Relaxed crystal structures

La4Cu3MoO12 (Im-3m), relaxed in r2SCAN:
{"group": "Im-3m", "cell": {"a": 7.866}, "sites": [["La", "8c", 0.25, 0.25, 0.25], ["Cu", "6b", 0, 0.5, 0.5], ["Mo", "2a", 0, 0, 0], ["O", "12d", 0.25, 0, 0.5], ["O", "12e", 0.2387, 0, 0]]}

LaCu3Ni4O12 (Im-3), relaxed in r2SCAN:
{"group": "Im-3", "cell": {"a": 7.219}, "sites": [["La", "2a", 0, 0, 0], ["Cu", "6b", 0, 0.5, 0.5], ["Ni", "8c", 0.25, 0.25, 0.25], ["O", "24g", 0, 0.1752, 0.3118]]}
